Relaxed structures: amorphous SiO2/HfO2 with an oxide layer of 75% Pr and 25% Ta

Each slab has the added oxide between SiO2 below and HfO2 above. Learned potentials melted, quenched and relaxed it. DFT then relaxed only its middle, for up to 12 steps.

A slab (Hf24O110Pr6Si24Ta2), relaxed in r2SCAN:
166
Lattice="10.5 0 0 0 10.5 0 0 0 29" pbc="T T F"
O 7.592 0.254 5.101
O 5.003 0.852 5.091
O 8.409 8.034 5.106
O 10.147 10.115 5.327
O 2.281 0.068 5.377
O 4.732 4.597 5.541
O 7.334 5.437 5.478
O 6.743 2.852 5.646
Si 8.635 9.6 5.628
Si 6.46 1.243 5.761
O 3.147 2.494 5.844
O 2.041 4.934 5.814
Si 3.574 0.929 5.889
O 9.927 5.965 5.911
Si 8.407 6.592 5.936
Si 6.264 4.363 6.096
Si 3.355 4.049 6.229
Si 0.918 10.482 6.275
Si 0.693 5.272 6.682
O 0.814 1.424 6.998
O 8.428 9.501 7.237
O 0.218 3.897 7.347
O 3.861 0.274 7.365
O 6.341 0.931 7.353
O 7.872 6.981 7.428
O 5.873 8.886 7.544
O 0.94 9.397 7.479
O 6.105 4.55 7.728
O 3.555 4.084 7.855
O 1.153 6.205 7.91
Si 7.405 8.448 7.933
Si 5.293 10.36 8.006
Si 0.314 2.493 8.088
O 9.287 2.164 8.481
Si 4.897 4.13 8.768
Si 0.597 9.428 9.072
O 1.483 2.462 9.182
Si 0.767 6.52 9.427
O 0.06 7.957 9.454
O 5.115 2.822 9.644
O 7.392 8.583 9.567
O 9.965 10.472 9.565
O 4.777 5.436 9.747
O 5.287 10.193 9.655
Si 9.245 1.399 9.915
O 1.927 9.66 9.98
O 10.243 5.543 10.261
O 2.104 6.391 10.345
Si 6.184 9.05 10.587
O 7.896 1.321 10.729
Si 1.382 2.454 10.787
O 10.276 2.183 10.978
O 5.373 7.684 10.996
O 2.18 3.785 11.238
Si 5.107 6.097 11.165
O 2.196 1.253 11.474
Pr 5.515 1.606 11.457
Si 2 10.13 11.541
Si 2.342 5.353 11.573
O 6.391 5.36 11.835
Si 10.086 5.774 11.868
O 6.537 9.914 11.883
O 3.8 5.762 12.147
O 0.495 9.794 12.222
O 9.786 7.303 12.28
O 8.932 4.803 12.357
O 3.196 9.581 12.416
O 1.062 5.527 12.624
Si 7.395 4.595 12.853
Pr 8.649 0.749 13.002
O 7.116 3.002 13.034
Si 10.452 8.533 13.158
O 4.188 2.245 13.357
O 10.286 2.259 13.563
O 9.092 9.094 13.839
O 1.197 8.056 14.043
O 7.297 5.276 14.329
Pr 3.126 9.34 14.7
O 7.089 0.879 14.85
O 5.835 8.921 14.91
Ta 3.552 2.417 15.027
O 2.033 3.627 15.047
Pr 7.811 7.466 15.005
O 2.065 1.069 15.131
Ta 0.419 2.277 15.252
Pr 1.418 6.008 15.348
Pr 7.225 3.165 15.609
Si 6.074 10.362 15.574
O 4.604 0.667 15.688
O 9.823 0.799 15.739
O 4.814 3.649 15.755
O 9.788 3.81 15.79
O 9.854 7.158 15.834
O 3.33 7.338 15.789
O 6.281 10.086 17.174
O 5.681 5.726 17.414
O 3.298 2.248 17.528
O 0.559 2.274 17.483
O 0.64 9.21 17.484
O 8.601 9.152 17.516
O 5.859 2.308 17.596
O 8.455 2.359 17.578
O 3.124 5.52 17.559
O 0.53 5.69 17.573
O 8.419 5.696 17.595
Hf 4.28 7.262 17.581
O 3.552 9.322 17.634
Hf 9.879 0.392 17.736
Hf 9.867 7.503 17.842
Hf 4.59 4.003 17.878
Hf 9.795 4.006 17.909
Hf 4.599 0.622 17.973
O 6.016 7.741 18.785
Hf 7.085 5.874 19.047
Hf 1.979 9.243 19.047
Hf 7.224 9.343 19.036
Hf 1.907 2.238 19.085
O 0.815 0.476 19.244
Hf 7.192 2.289 19.155
Hf 1.87 5.685 19.156
O 6.041 4.087 19.326
O 0.819 7.495 19.323
O 8.587 0.513 19.45
O 0.76 3.944 19.38
O 3.321 7.39 19.421
O 5.997 0.504 19.46
O 8.503 7.511 19.536
O 3.29 0.545 19.558
O 3.312 3.945 19.555
O 8.554 3.992 19.579
O 2.166 2.248 21.203
O 7.415 2.251 21.214
O 2.163 5.752 21.207
O 7.411 5.753 21.22
O 2.162 9.243 21.203
O 7.409 9.246 21.216
O 4.695 2.247 21.404
O 9.942 2.249 21.408
O 4.694 5.747 21.401
O 9.94 5.748 21.408
O 4.691 9.244 21.409
O 9.938 9.244 21.412
Hf 3.581 0.495 21.686
Hf 8.83 0.496 21.698
Hf 3.579 3.996 21.686
Hf 8.827 3.997 21.701
Hf 3.576 7.495 21.689
Hf 8.824 7.497 21.702
Hf 0.92 2.245 22.791
Hf 6.165 2.245 22.798
Hf 0.914 5.745 22.794
Hf 6.159 5.746 22.801
Hf 0.918 9.243 22.793
Hf 6.163 9.244 22.801
O 2.213 0.493 23.157
O 5.018 0.497 23.22
O 7.46 0.498 23.169
O 10.273 0.496 23.22
O 2.213 3.992 23.16
O 5.016 3.999 23.218
O 7.459 3.993 23.175
O 10.272 3.999 23.222
O 2.213 7.498 23.167
O 5.016 7.493 23.22
O 7.459 7.5 23.181
O 10.271 7.493 23.225

A slab (Hf24O110Pr6Si24Ta2), relaxed in r2SCAN:
166
Lattice="10.5 0 0 0 10.5 0 0 0 30" pbc="T T F"
O 1.678 7.81 5.403
O 2.26 10.498 5.635
O 1.025 2.388 5.845
O 1.518 5.007 5.9
O 9.948 6.637 5.868
O 4.038 8.484 6.055
O 7.526 5.428 6.174
Si 1.042 6.544 6.184
Si 2.509 8.99 6.161
Si 2.102 1.363 6.51
O 3.497 2.172 6.5
O 5.216 6.1 6.535
O 5.747 3.474 6.575
Si 0.705 3.779 6.62
O 9.637 4.157 6.593
O 5.687 0.768 6.66
Si 9.001 5.64 6.722
Si 6.244 4.941 7.021
Si 4.978 2.168 7.115
Si 4.938 7.596 7.063
O 6.199 8.6 7.335
O 2.074 9.091 7.713
O 1.365 6.654 7.783
Si 6.011 10.142 7.802
O 1.629 1.094 8.059
O 0.963 3.523 8.222
O 8.922 6.267 8.214
O 4.189 7.248 8.431
O 7.383 0.137 8.47
O 9.574 1.588 8.519
O 6.573 4.87 8.628
Si 1.471 7.997 8.709
O 4.911 2.234 8.758
O 4.709 10.22 8.827
Si 0.591 2.062 8.862
O 10.448 8.305 9.136
Si 8.236 1.189 9.338
O 7.326 2.494 9.36
Si 9.166 7.314 9.444
O 7.682 7.97 9.489
Si 4.547 1.021 9.816
Si 6.786 3.898 9.904
Si 3.872 7.145 10.008
O 2.385 7.821 10.049
O 0.555 2.428 10.413
O 3.053 1.057 10.503
O 3.672 5.691 10.745
O 5.119 7.908 10.726
O 8.057 4.327 10.841
Si 6.773 7.987 10.832
O 8.893 1.015 10.929
O 5.486 3.873 10.854
O 5.583 1.086 10.999
O 9.508 6.861 10.991
O 7.228 9.289 11.61
Si 10.223 1.77 11.65
Si 4.215 4.449 11.672
O 7.106 6.688 11.751
Si 2.646 1.637 11.97
O 3.121 3.226 11.979
O 1.08 1.198 12.384
Si 8.37 4.014 12.377
O 9.725 3.055 12.56
Si 9.063 6.877 12.576
Pr 6.751 0.547 12.757
O 4.697 4.999 13.129
O 8.888 5.352 13.137
O 3.414 0.858 13.192
O 7.269 3.114 13.161
O 0.066 7.503 13.206
O 5.007 9.349 13.414
O 2.419 8.785 13.499
Pr 5.827 7.145 13.624
O 8.217 7.808 13.652
O 9.193 0.955 13.778
Si 3.576 9.89 13.899
Si 1.401 7.658 14.088
O 2.086 6.234 14.386
Pr 5.657 3.612 14.878
Pr 9.229 9.306 14.89
Ta 9.431 2.499 14.961
O 7.076 10.061 15.091
O 0.531 3.406 15.193
O 6.378 5.671 15.382
O 0.852 8.301 15.506
O 3.71 10.084 15.521
O 3.369 3.199 15.724
O 8.159 3.674 15.652
Hf 2.084 4.729 15.699
O 5.463 8.123 15.882
O 5.376 1.453 16.076
Ta 5.605 10.059 16.208
O 9.43 1.269 16.419
O 9.023 7.087 16.523
Hf 7.832 5.54 16.762
O 3.588 5.661 16.869
O 0.994 5.56 17.141
Hf 0.381 7.411 17.292
Hf 3.929 2.228 17.39
Hf 4.635 7.186 17.396
O 5.549 3.549 17.625
O 7.017 0.099 17.714
O 2.443 7.914 17.874
O 4.926 9.406 18.037
O 8.941 4.559 18.075
O 6.344 6.201 18.119
O 9.747 9.347 18.053
Hf 8.899 0.705 18.239
O 2.782 0.596 18.31
O 2.696 3.359 18.468
O 10.217 1.967 19.115
Pr 2.436 5.544 19.221
Hf 2.84 9.331 19.223
O 0.298 7.096 19.315
O 4.973 1.713 19.404
O 7.693 2.14 19.355
Hf 6.047 0.018 19.504
Hf 6.074 3.379 19.493
O 4.372 7.287 19.508
Hf 9.363 3.695 19.708
Hf 9.502 8.459 19.898
Pr 1.801 1.914 20.018
O 7.862 7.412 19.962
Hf 6.146 6.528 20.133
O 7.979 10.061 20.215
O 0.753 4.289 20.34
O 4.7 4.746 20.298
O 1.063 9.842 20.268
O 7.568 4.662 20.371
O 4.366 9.871 20.423
O 2.602 3.198 21.979
O 6.104 3.199 21.98
O 9.604 3.2 21.982
O 2.604 8.448 21.968
O 6.101 8.451 21.969
O 9.604 8.454 21.967
O 2.603 0.475 22.163
O 6.103 0.475 22.166
O 9.603 0.479 22.164
O 2.604 5.722 22.174
O 6.104 5.723 22.172
O 9.604 5.725 22.162
Hf 4.352 9.859 22.448
Hf 7.853 9.862 22.449
Hf 0.852 4.608 22.463
Hf 4.353 4.609 22.464
Hf 7.854 4.608 22.464
Hf 0.852 9.86 22.45
Hf 9.604 7.196 23.549
Hf 2.603 1.941 23.558
Hf 6.103 1.941 23.561
Hf 9.604 1.941 23.562
Hf 2.604 7.197 23.555
Hf 6.104 7.197 23.555
O 0.854 3.234 23.935
O 4.352 3.234 23.933
O 7.852 3.234 23.937
O 0.852 8.487 23.921
O 4.351 8.488 23.922
O 7.85 8.487 23.918
O 0.853 0.791 23.981
O 4.351 0.792 23.979
O 7.853 0.792 23.983
O 0.849 6.047 23.985
O 4.354 6.047 23.987
O 7.857 6.048 23.984

A slab (Hf24O110Pr6Si24Ta2), relaxed in r2SCAN:
166
Lattice="10.5 0 0 0 10.5 0 0 0 30" pbc="T T F"
O 0.426 2.668 5.387
O 3.056 2.138 5.509
O 5.72 2.302 5.452
O 8.345 2.953 5.54
O 6.562 4.777 6.018
Si 6.883 3.196 6.147
Si 9.728 3.36 6.248
Si 4.426 1.811 6.3
Si 1.737 2.535 6.343
O 4.343 6.039 6.342
O 10.031 4.957 6.373
O 3.531 8.483 6.42
O 1.696 6.511 6.521
O 4.562 0.267 6.676
Si 3.181 6.99 6.922
O 1.871 3.975 7.111
Si 5.746 5.693 7.067
Si 0.891 5.282 7.213
O 1.403 1.349 7.419
Si 4.098 9.515 7.543
O 6.633 6.939 7.555
O 4.299 2.592 7.723
O 6.863 2.815 7.742
O 9.836 2.84 7.802
O 9.449 0.381 8.277
Si 0.095 1.511 8.375
O 5.412 4.876 8.428
O 5.341 8.984 8.432
Si 5.512 3.273 8.542
O 3.284 7.019 8.557
O 7.892 8.933 8.604
O 2.936 9.624 8.695
O 0.522 5.616 8.751
Si 6.588 8.017 8.759
Si 8.485 10.2 9.38
O 7.223 0.659 9.78
O 0.667 1.858 9.821
O 5.488 2.661 9.999
Si 3.01 6.803 10.173
Si 0.09 5.625 10.305
O 6.703 7.423 10.261
Si 3.28 9.778 10.289
O 4.665 0.194 10.528
Si 5.95 1.212 10.549
O 9.081 6.22 10.582
O 9.305 9.881 10.729
O 3.997 5.706 10.807
O 1.444 6.544 10.799
O 3.429 8.227 10.848
O 0.006 4.164 10.96
Si 0.423 2.59 11.255
Si 7.614 6.554 11.326
O 2.224 10.384 11.292
O 6.516 5.373 11.711
O 9.647 1.779 11.896
O 6.147 1.656 12.081
Si 4.918 5.247 12.102
Si 9.385 0.163 12.193
O 1.647 2.659 12.255
O 4.34 3.771 12.546
Pr 3.537 1.411 12.702
O 8.075 7.311 12.686
O 7.889 0.024 12.833
Pr 1.587 8.54 12.996
O 10.483 10.017 13.139
Si 7.051 1.304 13.404
O 4.482 6.01 13.488
O 3.272 10.016 13.893
Si 8.784 6.823 14.143
O 8.222 2.232 14.154
O 10.401 7.02 14.17
Ta 3.431 4.371 14.355
O 8.31 5.314 14.448
O 5.971 1.22 14.563
O 3.105 2.56 14.7
O 1.675 5.019 14.69
Pr 10.123 3.873 14.813
O 2.251 8.257 15.282
O 8.069 7.736 15.372
O 4.957 8.493 15.353
Si 3.558 9.285 15.373
O 4.702 4.36 15.7
Pr 5.724 6.507 15.858
Ta 7.911 1.595 16.051
O 8.963 10.23 16.081
Hf 1.257 6.683 16.187
Pr 4.73 2.002 16.532
O 9.656 2.2 16.466
Si 8.863 8.662 16.487
O 6.955 3.01 16.607
O 10.461 5.156 16.597
O 3.173 6.049 16.598
O 3.512 10.337 16.61
O 6.591 0.361 16.784
O 10.361 8.175 16.774
Pr 0.14 0.185 17.88
O 8.114 8.672 17.971
O 5.501 6.139 18.088
O 2.16 1.377 18.215
O 1.389 6.531 18.277
O 4.793 3.665 18.41
Hf 3.35 5.208 18.367
O 8.524 6.185 18.445
O 1.692 3.993 18.518
O 5.021 8.9 18.532
O 1.766 9.169 18.564
Hf 6.719 10.101 18.602
O 8.718 3.744 18.652
Hf 10.356 5.061 18.717
O 5.226 1.01 18.833
Hf 6.989 4.93 18.892
Hf 3.399 10.29 18.861
O 8.176 0.908 18.975
O 0.062 1.323 19.897
Hf 1.722 2.492 19.94
O 3.409 6.51 19.898
Hf 5.133 7.562 20.005
Hf 8.648 7.608 19.983
Hf 1.506 7.762 19.963
Hf 8.868 2.393 20.077
Hf 4.869 2.538 20.1
O 10.332 6.443 20.226
O 6.834 6.342 20.332
O 3.303 1.214 20.416
O 6.806 3.475 20.407
O 10.244 8.925 20.363
O 6.923 8.984 20.421
O 3.357 3.815 20.526
O 10.463 3.776 20.488
O 3.397 8.958 20.52
O 1.611 2.575 22.142
O 5.114 2.576 22.139
O 8.621 2.573 22.142
O 1.611 7.827 22.131
O 5.112 7.828 22.132
O 8.617 7.822 22.134
O 1.609 5.101 22.334
O 5.111 5.1 22.335
O 8.614 5.1 22.334
O 1.611 10.354 22.326
O 5.115 10.354 22.328
O 8.614 10.351 22.323
Hf 3.359 3.986 22.624
Hf 6.862 3.988 22.626
Hf 10.361 3.983 22.629
Hf 3.361 9.239 22.612
Hf 6.863 9.237 22.615
Hf 10.362 9.233 22.611
Hf 1.611 1.318 23.721
Hf 5.114 1.322 23.721
Hf 8.615 1.316 23.721
Hf 1.61 6.575 23.718
Hf 5.109 6.576 23.718
Hf 8.612 6.573 23.72
O 3.362 0.172 24.14
O 6.867 0.172 24.144
O 10.361 0.167 24.142
O 3.364 2.613 24.096
O 6.861 2.614 24.095
O 10.363 2.61 24.104
O 3.359 5.426 24.148
O 6.861 5.428 24.148
O 3.358 7.867 24.084
O 6.858 7.868 24.09
O 10.362 7.865 24.09
O 10.36 5.424 24.151

A slab (Hf24O110Pr6Si24Ta2), relaxed in r2SCAN:
166
Lattice="10.5 0 0 0 10.5 0 0 0 30" pbc="T T F"
O 8.34 2.939 5.317
O 9.342 5.638 5.556
O 2.795 9.296 5.747
O 4.373 0.968 5.905
O 0.444 3.66 5.915
O 0.24 7.899 5.881
Si 9.357 4.074 6.003
O 2.63 5.498 6.022
O 7.881 7.636 6.278
O 5.598 9.187 6.327
O 5.832 3.13 6.445
Si 9.432 7.019 6.424
O 2.979 3.093 6.522
Si 4.148 9.952 6.453
Si 1.805 4.212 6.647
O 5.072 6.774 6.615
Si 1.552 8.604 6.62
Si 7.42 2.819 6.725
Si 4.413 2.364 6.753
Si 6.339 7.835 6.892
Si 3.541 6.37 7.07
O 8.438 3.956 7.401
O 2.469 7.542 7.485
O 0.802 9.751 7.484
O 7.462 1.465 7.659
O 9.897 6.681 7.964
O 3.784 10.035 8.045
O 1.189 4.68 8.104
O 4.423 2.023 8.342
O 3.766 5.393 8.345
O 6.7 7.83 8.469
Si 0.62 0.262 8.723
O 9.77 1.144 8.709
O 1.883 1.278 8.723
Si 3.447 0.871 8.907
Si 0.252 5.694 8.965
Si 8.202 1.289 9.113
O 7.976 2.815 9.81
Si 3.335 5.943 9.848
O 1.597 6.331 9.81
O 9.685 4.958 9.907
Si 6.321 7.096 9.894
O 0.584 9.694 9.903
O 7.659 0.092 10.029
O 7.074 5.584 9.992
O 4.681 6.992 10.033
Si 8.192 4.383 10.287
O 3.49 0.431 10.492
O 6.958 8.162 10.983
O 3.33 5.135 11.207
Si 0.34 9.323 11.436
Si 7.671 9.604 11.367
O 9.251 9.341 11.745
Si 2.7 0.554 11.909
O 8.322 4.219 11.911
O 1.058 8.022 11.911
O 1.125 0.093 12.188
O 2.665 2.134 12.218
O 0.474 3.721 12.529
O 7.035 10.331 12.644
Pr 1.937 6.145 12.708
Si 9.489 4.28 13.004
O 3.493 10.117 12.986
Si 1.731 2.916 13.289
O 9.759 5.838 13.424
O 3.97 7.468 13.697
O 2.557 4.09 14.027
Si 3.826 9.011 14.097
O 9.026 3.379 14.252
O 1.312 1.887 14.461
O 0.769 7.668 14.574
Pr 7.176 0.386 14.83
Ta 9.259 7.086 14.883
O 8.926 8.979 14.9
O 5.098 9.617 14.977
O 7.494 6.572 15.128
Pr 0.515 10.201 15.086
O 2.783 9.025 15.421
Pr 5.171 6.469 15.584
O 6.269 2.481 15.662
O 9.245 1.33 15.816
Si 9.379 2.954 15.785
Pr 2.516 3.215 16.232
O 2.918 5.759 16.171
O 0.261 3.559 16.364
O 10.145 6.306 16.379
Hf 1.542 7.2 16.362
O 2.875 0.906 16.554
O 8.278 3.789 16.712
Ta 4.099 10.062 16.774
Si 6.709 3.362 16.908
O 0.535 8.861 17.051
O 5.661 0.466 17.22
O 5.737 4.699 17.151
O 4.702 8.137 17.182
Pr 10.413 4.785 18.424
O 6.627 2.76 18.477
O 1.402 6.827 18.496
O 1.483 2.734 18.683
O 3.864 10.01 18.792
O 9.247 6.786 18.95
O 9.295 2.797 18.977
O 4.146 2.991 18.974
O 3.931 6.342 19.03
Hf 0.064 8.432 18.969
O 9.26 10.146 18.969
O 1.284 10.188 19.018
Hf 5.353 1.184 19.217
Hf 5.22 4.787 19.247
Hf 5.041 8.137 19.169
Hf 0.137 1.311 19.37
O 6.438 6.766 19.364
O 6.329 9.644 19.572
Hf 2.622 3.047 20.404
Hf 7.989 3.002 20.431
O 1.482 4.77 20.354
Hf 2.453 6.489 20.408
O 6.758 4.602 20.477
Hf 8.076 6.397 20.477
Hf 2.571 10.052 20.515
Hf 8.009 10.123 20.506
O 6.768 1.37 20.61
O 1.351 8.252 20.627
O 4.014 1.167 20.853
O 1.467 1.359 20.892
O 9.218 4.752 20.896
O 3.941 8.301 20.891
O 9.28 1.266 20.997
O 3.983 4.707 20.958
O 8.911 8.302 20.953
O 2.787 3.017 22.607
O 8.039 3.017 22.597
O 2.789 6.516 22.608
O 8.04 6.516 22.597
O 2.787 10.018 22.608
O 8.038 10.018 22.598
O 0.066 3.014 22.797
O 5.313 3.012 22.802
O 0.067 6.514 22.795
O 5.314 6.511 22.8
O 0.065 10.012 22.799
O 5.313 10.012 22.802
Hf 4.2 1.263 23.094
Hf 9.453 1.263 23.082
Hf 4.2 4.762 23.093
Hf 9.452 4.763 23.082
Hf 4.202 8.262 23.092
Hf 9.453 8.262 23.081
Hf 1.535 3.012 24.19
Hf 6.79 3.011 24.184
Hf 1.535 6.512 24.189
Hf 6.789 6.511 24.183
Hf 1.536 10.011 24.19
Hf 6.789 10.011 24.184
O 0.389 1.262 24.61
O 2.83 1.266 24.566
O 5.643 1.261 24.615
O 8.082 1.265 24.554
O 0.388 4.763 24.611
O 2.83 4.763 24.565
O 5.642 4.762 24.615
O 8.082 4.764 24.552
O 0.388 8.261 24.612
O 2.83 8.265 24.564
O 5.642 8.261 24.615
O 8.082 8.264 24.552

A slab (Hf24O110Pr6Si24Ta2), relaxed in r2SCAN:
166
Lattice="10.5 0 0 0 10.5 0 0 0 29" pbc="T T F"
O 6.88 1.986 5.099
O 9.453 3.037 5.089
O 0.9 5.006 5.192
O 8.8 5.603 5.313
O 7.811 8.13 5.334
O 8.746 0.333 5.472
O 3.539 5.602 5.49
O 6.226 5.941 5.592
Si 8.409 1.913 5.675
Si 9.922 4.499 5.709
O 1.839 7.519 5.703
O 4.389 0.881 5.751
O 4.967 3.49 5.798
Si 7.684 6.596 5.935
Si 5.539 1.998 6.022
Si 2.026 5.938 5.956
O 10.185 8.838 6.021
O 2.057 10.131 6.003
Si 4.941 5.082 6.109
Si 8.664 9.329 6.082
Si 1.22 8.806 6.446
Si 3.386 0.126 6.793
O 8.416 2.32 7.246
O 10.035 4.465 7.338
O 7.998 6.759 7.55
O 3.985 9.291 7.479
O 5.978 1.661 7.568
O 1.813 5.718 7.557
O 8.048 9.364 7.602
O 4.933 5.23 7.712
O 3.024 1.074 8.036
O 1.68 3.224 8.135
O 1.264 8.725 8.067
Si 0.859 4.606 8.252
O 5.887 7.891 8.261
Si 7.259 2.281 8.361
Si 7.469 8.053 8.402
Si 4.512 8.521 8.78
O 6.732 3.75 8.886
Si 2.789 2.325 9.028
Si 5.229 4.359 9.034
O 4.139 3.181 9.174
O 3.689 7.31 9.416
Si 0.933 9.058 9.616
O 7.591 1.476 9.721
O 0.416 5.017 9.721
O 7.858 8.157 9.934
O 4.706 9.721 9.872
O 0.192 10.46 10.037
O 10.488 7.876 10.199
O 2.87 1.279 10.384
O 5.005 5.272 10.369
O 2.272 9.146 10.575
Si 3.479 10.289 10.742
Si 3.928 6.436 10.766
Si 9.065 8.08 10.978
O 1.935 3.38 11.081
Si 1.264 4.82 11.086
O 2.416 5.966 11.153
Si 7.711 1.699 11.326
Si 10.183 0.19 11.615
O 9.299 1.548 11.676
O 8.748 6.797 11.885
O 9.17 9.426 11.867
O 7.117 3.05 12.02
O 4.431 7.178 12.103
O 6.811 0.677 12.26
O 0.205 5.035 12.284
O 3.762 10.38 12.3
O 0.849 0.248 12.729
Pr 2.574 1.977 12.796
Si 9.84 6.225 12.943
Pr 2.532 8.314 13.212
Ta 6.233 2.046 13.539
O 4.714 3.155 13.483
O 0.279 7.454 13.46
Pr 5.11 5.648 13.995
O 2.804 5.948 14.038
O 1.504 3.521 14.242
O 9.038 5.654 14.219
O 7.481 2.634 14.74
O 2.82 10.325 14.678
O 4.576 8.265 14.909
O 5.602 0.716 14.952
Si 2.075 4.852 14.967
Pr 9.701 3.517 15.197
O 9.78 1.19 15.574
O 6.471 5.396 15.703
Pr 9.798 7.345 15.741
Ta 4.368 9.9 15.672
Hf 0.967 0.229 15.773
O 0.732 5.432 15.782
O 1.141 8.702 16.017
O 3.002 4.607 16.261
O 2.11 1.683 16.353
Pr 7.391 1.45 16.875
O 8.402 3.716 17.232
O 3.365 9.733 17.31
O 8.577 9.801 17.412
O 5.827 10.058 17.43
O 8.274 6.888 17.532
O 5.788 3.275 17.648
Hf 6.828 5.067 17.564
O 0.376 3.431 17.665
Hf 1.643 5.138 17.745
O 0.385 6.913 17.818
O 5.76 6.975 17.805
O 0.774 -0.001 17.871
Hf 1.79 8.509 18.114
Hf 7.147 8.514 18.111
Hf 1.744 1.983 18.25
O 2.882 6.691 18.164
O 2.789 3.764 18.753
O 8.554 1.573 18.954
O 3.391 1.381 19.137
Hf 9.441 3.419 19.161
Hf 4.554 10.283 19.179
Hf 9.636 10.339 19.195
Hf 4.653 3.132 19.262
Hf 9.509 6.739 19.323
Hf 4.486 6.971 19.303
O 8.287 5.094 19.409
O 5.408 5.082 19.623
O 8.456 8.558 19.627
O 3.267 8.714 19.566
O 0.42 5.112 19.673
O 0.497 8.637 19.697
O 5.808 8.622 19.736
O 5.772 1.453 19.754
O 0.417 1.655 19.766
O 4.544 3.329 21.387
O 9.793 3.325 21.378
O 4.544 6.83 21.386
O 9.792 6.828 21.378
O 4.545 10.332 21.386
O 9.794 10.329 21.383
O 1.824 3.331 21.574
O 7.073 3.332 21.58
O 1.823 6.829 21.578
O 7.073 6.833 21.586
O 1.825 10.328 21.577
O 7.074 10.334 21.581
Hf 0.709 1.579 21.859
Hf 5.958 1.582 21.869
Hf 0.711 5.078 21.86
Hf 5.961 5.082 21.87
Hf 0.711 8.579 21.862
Hf 5.962 8.583 21.869
Hf 3.295 3.329 22.969
Hf 8.549 3.329 22.967
Hf 3.297 6.828 22.97
Hf 8.551 6.83 22.97
Hf 3.297 10.329 22.969
Hf 8.548 10.332 22.969
O 4.594 1.579 23.346
O 9.847 1.58 23.339
O 4.595 5.081 23.345
O 9.847 5.077 23.335
O 4.595 8.579 23.342
O 9.847 8.575 23.338
O 2.152 1.582 23.385
O 7.403 1.583 23.394
O 2.152 5.079 23.391
O 7.405 5.08 23.396
O 2.152 8.58 23.392
O 7.405 8.586 23.396
